Relaxed structures: Im-3m W(110) on C2/m Ni3Sn4(100)

9 cells of W(110) on 3 of Ni3Sn4(100), with [1-13] along [001]; the film is strained by +1.6% and −2.3% in the plane and +0.4% along its normal. The learned potential PET-MAD placed the film on the substrate, for up to three pairs of terminations. DFT then relaxed up to 6 Å on each side of the interface, with the rest of the substrate held and the rest of the film rigid, and the same atoms of each slab alone.

The interface (Ni18Sn24W54), relaxed in r2SCAN+rVV10:
96
Lattice="0 5.2005 0 -12.1219 0 0 0 0 38.4" pbc="T T F"
Sn -10.104 0.593 7.513
Sn -6.063 0.593 7.513
Sn -2.023 0.593 7.513
Sn -8.085 3.583 8.448
Sn -4.044 3.583 8.448
Sn -0.004 3.583 8.448
Ni -8.085 1.033 9.232
Ni -4.044 1.033 9.232
Ni -0.004 1.033 9.232
Ni -10.102 4.712 9.965
Ni -6.061 4.712 9.965
Ni -2.021 4.712 9.965
Sn -10.104 2.146 10.412
Sn -6.064 2.146 10.412
Sn -2.023 2.146 10.412
Sn -8.082 4.986 11.581
Sn -4.042 4.986 11.581
Sn -0.001 4.986 11.581
Ni -10.102 3.622 12.458
Ni -6.062 3.622 12.458
Ni -2.021 3.622 12.458
Sn -8.06 2.185 13.226
Sn -0.05 2.217 13.276
Sn -4.016 2.256 13.357
Sn -10.176 5.184 14.424
Sn -5.877 5.121 14.491
Sn -2.11 5.142 14.47
Ni -10.116 2.591 14.855
Ni -6.025 2.51 14.962
Ni -2.091 2.6 15.11
Ni -8.107 1.056 15.588
Ni -0.033 1.111 15.673
Ni -3.996 1.066 15.872
Sn -8.031 3.696 16.013
Sn -0.064 3.692 16.249
Sn -3.787 3.645 16.988
Sn -6.189 1.425 17.339
Sn -10.034 1.956 17.358
Sn -1.897 1.128 17.475
Ni -6.216 4.056 17.88
Ni -11.629 0.082 18.034
Ni -8.607 5.031 17.996
W -4.135 5.007 19.713
W -0.124 1.618 19.842
W -2.82 2.171 19.838
W -5.488 2.682 19.837
W -8.184 3.262 19.787
W -10.832 3.84 19.793
W -1.443 4.438 19.788
W -6.836 0.391 19.86
W -9.557 1.004 19.905
W -11.565 0.12 22.028
W -2.132 0.697 22.01
W -4.81 1.263 22.035
W -0.788 3.023 22.029
W -3.488 3.6 22.017
W -6.158 4.148 22.019
W -8.857 4.721 22.037
W -7.512 1.844 22.061
W -10.214 2.434 22.064
W -6.839 0.404 24.277
W -9.543 0.981 24.284
W -0.117 1.56 24.277
W -2.798 2.141 24.274
W -5.488 2.715 24.282
W -8.182 3.292 24.279
W -10.885 3.872 24.278
W -1.459 4.449 24.27
W -4.147 5.03 24.267
W -11.556 0.116 26.519
W -2.128 0.694 26.519
W -4.822 1.272 26.519
W -7.516 1.85 26.519
W -10.209 2.428 26.519
W -0.781 3.005 26.519
W -3.475 3.583 26.519
W -6.169 4.161 26.519
W -8.862 4.739 26.519
W -6.841 0.403 28.753
W -9.534 0.981 28.753
W -0.106 1.559 28.753
W -2.8 2.137 28.753
W -5.494 2.715 28.753
W -8.188 3.292 28.753
W -10.881 3.87 28.753
W -1.453 4.448 28.753
W -4.147 5.026 28.753
W -11.555 0.113 30.913
W -2.127 0.691 30.913
W -4.821 1.269 30.913
W -7.515 1.847 30.913
W -10.209 2.425 30.913
W -0.78 3.002 30.913
W -3.474 3.58 30.913
W -6.168 4.158 30.913
W -8.862 4.736 30.913

The strained slab of Im-3m W(110) alone (W54), relaxed in r2SCAN+rVV10:
54
Lattice="0 5.2005 0 -12.1219 0 0 0 0 25.6" pbc="T T F"
W -6.84 0.409 7.256
W -9.535 0.987 7.257
W -0.106 1.565 7.256
W -2.8 2.142 7.257
W -5.494 2.72 7.256
W -8.187 3.298 7.257
W -10.881 3.876 7.256
W -1.453 4.454 7.257
W -4.147 5.032 7.257
W -11.556 0.121 9.428
W -2.127 0.699 9.428
W -4.821 1.277 9.428
W -7.515 1.855 9.428
W -10.209 2.433 9.428
W -0.781 3.01 9.428
W -3.474 3.588 9.428
W -6.168 4.166 9.428
W -8.862 4.744 9.428
W -6.842 0.411 11.681
W -9.536 0.988 11.681
W -0.107 1.566 11.681
W -2.801 2.144 11.681
W -5.495 2.722 11.681
W -8.189 3.3 11.681
W -10.883 3.878 11.681
W -1.454 4.455 11.681
W -4.148 5.033 11.681
W -11.556 0.122 13.923
W -2.128 0.7 13.923
W -4.822 1.278 13.923
W -7.516 1.856 13.923
W -10.209 2.434 13.923
W -0.781 3.011 13.923
W -3.475 3.589 13.923
W -6.169 4.167 13.923
W -8.863 4.745 13.923
W -6.841 0.409 16.158
W -9.534 0.987 16.158
W -0.106 1.565 16.158
W -2.8 2.143 16.158
W -5.494 2.721 16.158
W -8.188 3.299 16.158
W -10.881 3.876 16.158
W -1.453 4.454 16.158
W -4.147 5.032 16.158
W -11.556 0.119 18.317
W -2.127 0.697 18.317
W -4.821 1.275 18.317
W -7.515 1.853 18.317
W -10.209 2.431 18.317
W -0.78 3.008 18.317
W -3.474 3.586 18.317
W -6.168 4.164 18.317
W -8.862 4.742 18.317

The interface (Ni18Sn24W54), relaxed in r2SCAN+rVV10:
96
Lattice="0 5.2005 0 -12.1219 0 0 0 0 38.4" pbc="T T F"
Sn -10.103 3.26 7.262
Sn -6.062 3.26 7.262
Sn -2.022 3.26 7.262
Ni -8.083 2.052 8.178
Ni -4.043 2.052 8.178
Ni -0.002 2.052 8.178
Sn -10.102 0.588 8.843
Sn -6.061 0.588 8.843
Sn -2.021 0.588 8.843
Sn -8.082 3.597 10.059
Sn -4.042 3.597 10.059
Sn -0.001 3.597 10.059
Ni -8.083 0.982 10.603
Ni -4.043 0.982 10.603
Ni -0.002 0.982 10.603
Ni -10.102 4.711 11.372
Ni -6.062 4.711 11.372
Ni -2.021 4.711 11.372
Sn -10.105 2.104 11.887
Sn -6.064 2.104 11.887
Sn -2.023 2.104 11.887
Sn -12.11 4.957 13.025
Sn -8.097 5.01 13.09
Sn -4.066 5.032 13.093
Ni -6.095 3.635 13.847
Ni -10.097 3.549 13.917
Ni -2.037 3.663 13.886
Sn -0.027 2.18 14.603
Sn -8.011 2.218 14.734
Sn -4.164 2.257 14.73
Sn -10.192 4.873 16.013
Sn -1.896 5.184 16.041
Ni -2.077 2.598 16.122
Ni -10.164 2.183 16.242
Ni -6.058 2.935 16.328
Sn -6.271 0.259 17.296
Sn -0.078 3.17 17.619
Sn -3.937 3.512 17.686
Sn -8.153 2.729 17.751
Ni -11.799 0.548 18.014
Ni -8.999 0.192 18.171
Ni -2.244 1.349 18.211
W -4.444 0.333 19.948
W -7.133 0.928 20.011
W -9.877 1.547 20.035
W -5.808 3.222 20.005
W -1.726 4.928 20.027
W -0.402 2.055 20.102
W -3.094 2.632 20.142
W -11.183 4.375 20.07
W -8.528 3.858 20.165
W -5.134 1.785 22.239
W -6.462 4.68 22.245
W -9.178 0.081 22.283
W -11.858 0.617 22.279
W -2.431 1.185 22.268
W -7.818 2.365 22.286
W -10.518 2.944 22.307
W -1.09 3.515 22.303
W -3.792 4.108 22.263
W -4.459 0.341 24.506
W -7.143 0.92 24.511
W -9.843 1.5 24.523
W -0.422 2.072 24.526
W -3.119 2.648 24.521
W -5.798 3.231 24.508
W -8.485 3.812 24.524
W -11.185 4.386 24.529
W -1.765 4.96 24.518
W -9.169 0.052 26.762
W -11.863 0.63 26.762
W -2.435 1.208 26.762
W -5.128 1.786 26.762
W -7.822 2.364 26.762
W -10.516 2.941 26.762
W -1.088 3.519 26.762
W -3.781 4.097 26.762
W -6.475 4.675 26.762
W -4.453 0.339 28.996
W -7.147 0.917 28.996
W -9.841 1.495 28.996
W -0.413 2.073 28.996
W -3.107 2.651 28.996
W -5.8 3.228 28.996
W -8.494 3.806 28.996
W -11.188 4.384 28.996
W -1.76 4.962 28.996
W -9.168 0.049 31.155
W -11.862 0.627 31.155
W -2.434 1.205 31.155
W -5.128 1.783 31.155
W -7.821 2.361 31.155
W -10.515 2.938 31.155
W -1.087 3.516 31.155
W -3.781 4.094 31.155
W -6.474 4.672 31.155

The interface (Ni18Sn24W54), relaxed in r2SCAN+rVV10:
96
Lattice="0 5.2005 0 -12.1219 0 0 0 0 38.4" pbc="T T F"
Sn -8.084 3.753 7.432
Sn -4.043 3.753 7.432
Sn -0.003 3.753 7.432
Ni -8.081 1.063 8.216
Ni -4.041 1.063 8.216
Ni 0 1.063 8.216
Ni -10.104 4.776 8.888
Ni -6.063 4.776 8.888
Ni -2.022 4.776 8.888
Sn -10.104 2.205 9.184
Sn -6.063 2.205 9.184
Sn -2.022 2.205 9.184
Sn -8.082 4.99 10.502
Sn -4.041 4.99 10.502
Sn -0.001 4.99 10.502
Ni -10.101 3.611 11.336
Ni -6.061 3.611 11.336
Ni -2.02 3.611 11.336
Sn -8.081 2.22 12.143
Sn -4.041 2.22 12.143
Sn 0 2.22 12.143
Sn -10.115 5.18 13.276
Sn -5.946 5.144 13.435
Sn -2.207 5.078 13.42
Ni -5.964 2.502 13.783
Ni -10.105 2.57 13.779
Ni -2.115 2.429 13.857
Ni -8.097 1.03 14.575
Ni -0.029 1.059 14.595
Sn -7.983 3.656 14.949
Sn -0.069 3.682 14.975
Ni -4.141 0.934 15.069
Sn -4.097 3.488 15.487
Sn -10.1 1.439 16.155
Sn -1.972 1.198 16.423
Sn -5.591 0.651 17.316
Sn -7.212 3.202 17.629
Sn -10.126 3.973 17.629
Ni -8.147 0.664 17.683
Sn -1.073 3.799 17.691
Ni -3.456 4.684 17.875
Ni -11.943 1.131 17.952
W -9.632 2.044 19.836
W -1.609 0.379 19.907
W -4.237 0.94 19.895
W -6.917 1.495 19.875
W -2.91 3.224 19.916
W -5.543 3.809 19.866
W -8.327 4.405 19.931
W -0.204 2.617 20.003
W -11.051 4.986 19.968
W -6.269 0.055 22.099
W -8.97 0.636 22.105
W -2.245 1.788 22.144
W -4.929 2.377 22.116
W -7.621 2.941 22.109
W -10.309 3.51 22.138
W -0.9 4.109 22.148
W -3.584 4.679 22.115
W -11.66 1.208 22.16
W -1.567 0.346 24.369
W -4.263 0.923 24.372
W -6.949 1.5 24.357
W -9.636 2.077 24.362
W -0.217 2.655 24.382
W -2.914 3.235 24.376
W -5.604 3.812 24.357
W -8.289 4.389 24.365
W -10.984 4.965 24.373
W -6.277 0.055 26.612
W -8.97 0.633 26.612
W -11.664 1.211 26.612
W -2.236 1.789 26.612
W -4.93 2.367 26.612
W -7.623 2.944 26.612
W -10.317 3.522 26.612
W -0.889 4.1 26.612
W -3.583 4.678 26.612
W -1.561 0.342 28.847
W -4.255 0.92 28.847
W -6.949 1.498 28.847
W -9.642 2.076 28.847
W -0.214 2.654 28.847
W -2.908 3.232 28.847
W -5.602 3.809 28.847
W -8.295 4.387 28.847
W -10.989 4.965 28.847
W -6.276 0.052 31.006
W -8.97 0.63 31.006
W -11.663 1.208 31.006
W -2.235 1.786 31.006
W -4.929 2.364 31.006
W -7.623 2.941 31.006
W -10.316 3.519 31.006
W -0.888 4.097 31.006
W -3.582 4.675 31.006
